Relaxed structures: Fm-3m KF(100) on Pm-3m TlCl(110)

3 cells of KF(100) on 2 of TlCl(110), with [011] along [001]; the film is strained by +1.7% and −4.1% in the plane and +0.6% along its normal. The learned potential PET-MAD placed the film on the substrate, for up to three pairs of terminations. DFT then relaxed up to 6 Å on each side of the interface, with the rest of the substrate held and the rest of the film rigid, and the same atoms of each slab alone.

The interface (14 Cl, 21 F, 21 K and 14 Tl atoms), relaxed in r2SCAN+rVV10:
70
Lattice="3.7962 0 0 0 10.7372 0 0 0 50.4" pbc="T T F"
Cl 1.888 2.689 7.734
Tl 3.785 5.367 7.666
Cl 1.888 8.058 7.734
Tl 3.785 10.735 7.666
Cl 1.896 0 10.294
Tl 0.003 2.684 10.349
Cl 1.896 5.369 10.294
Tl 0.003 8.053 10.349
Tl 0 0 13.1
Cl 1.898 2.684 13.1
Tl 0 5.369 13.1
Cl 1.898 8.053 13.1
Cl 1.898 0 15.784
Tl 0 2.684 15.784
Cl 1.898 5.369 15.784
Tl 0 8.053 15.784
Tl 0 0 18.469
Cl 1.898 2.684 18.469
Tl 0 5.369 18.469
Cl 1.898 8.053 18.469
Tl 3.788 2.684 21.071
Cl 1.891 0 21.221
Cl 1.889 5.366 21.22
Tl 3.78 8.063 21.3
Cl 1.882 2.677 23.706
Tl 3.769 0.13 23.87
Tl 3.772 5.265 23.85
Cl 1.881 8.037 23.924
F 3.751 0.827 26.63
F 3.752 4.545 26.643
K 1.851 2.692 26.715
K 1.855 6.373 26.798
K 1.855 9.728 26.796
F 3.754 8.054 27.045
K 3.748 0.894 29.381
F 1.849 2.691 29.384
K 3.748 4.488 29.393
F 1.85 6.246 29.461
K 3.749 8.06 29.529
F 1.85 9.875 29.457
F 3.736 0.898 32.093
K 1.838 2.687 32.093
F 3.736 4.477 32.093
K 1.838 6.266 32.093
F 3.736 8.056 32.093
K 1.838 9.845 32.093
K 3.736 0.898 34.747
F 1.838 2.687 34.747
K 3.736 4.477 34.747
F 1.838 6.266 34.747
K 3.736 8.056 34.747
F 1.838 9.845 34.747
F 3.736 0.898 37.401
K 1.838 2.687 37.401
F 3.736 4.477 37.401
K 1.838 6.266 37.401
F 3.736 8.056 37.401
K 1.838 9.845 37.401
K 3.746 0.905 40.057
F 1.843 2.694 40.068
K 3.746 4.485 40.057
F 1.843 6.273 40.068
K 3.746 8.064 40.057
F 1.843 9.852 40.068
F 3.737 0.897 42.69
K 1.839 2.687 42.714
F 3.737 4.476 42.69
K 1.839 6.266 42.714
F 3.737 8.055 42.69
K 1.839 9.845 42.714

The strained slab of Fm-3m KF(100) alone (21 F and 21 K atoms), relaxed in r2SCAN+rVV10:
42
Lattice="3.7962 0 0 0 10.7372 0 0 0 30.24" pbc="T T F"
F 3.723 0.897 7.172
K 1.825 2.686 7.154
F 3.723 4.476 7.172
K 1.825 6.266 7.154
F 3.723 8.055 7.172
K 1.825 9.845 7.154
K 3.723 0.897 9.813
F 1.824 2.687 9.806
K 3.723 4.476 9.813
F 1.824 6.266 9.806
K 3.723 8.055 9.813
F 1.824 9.845 9.806
F 3.723 0.897 12.466
K 1.825 2.686 12.466
F 3.723 4.476 12.466
K 1.825 6.265 12.466
F 3.723 8.055 12.466
K 1.825 9.844 12.466
K 3.723 0.897 15.12
F 1.825 2.686 15.12
K 3.723 4.476 15.12
F 1.825 6.265 15.12
K 3.723 8.055 15.12
F 1.825 9.844 15.12
F 3.723 0.897 17.774
K 1.825 2.686 17.774
F 3.723 4.476 17.774
K 1.825 6.265 17.774
F 3.723 8.055 17.774
K 1.825 9.844 17.774
K 3.732 0.904 20.429
F 1.829 2.693 20.44
K 3.732 4.484 20.429
F 1.829 6.272 20.44
K 3.732 8.063 20.429
F 1.829 9.851 20.44
F 3.723 0.896 23.062
K 1.825 2.686 23.086
F 3.723 4.475 23.062
K 1.825 6.265 23.086
F 3.723 8.054 23.062
K 1.825 9.844 23.086
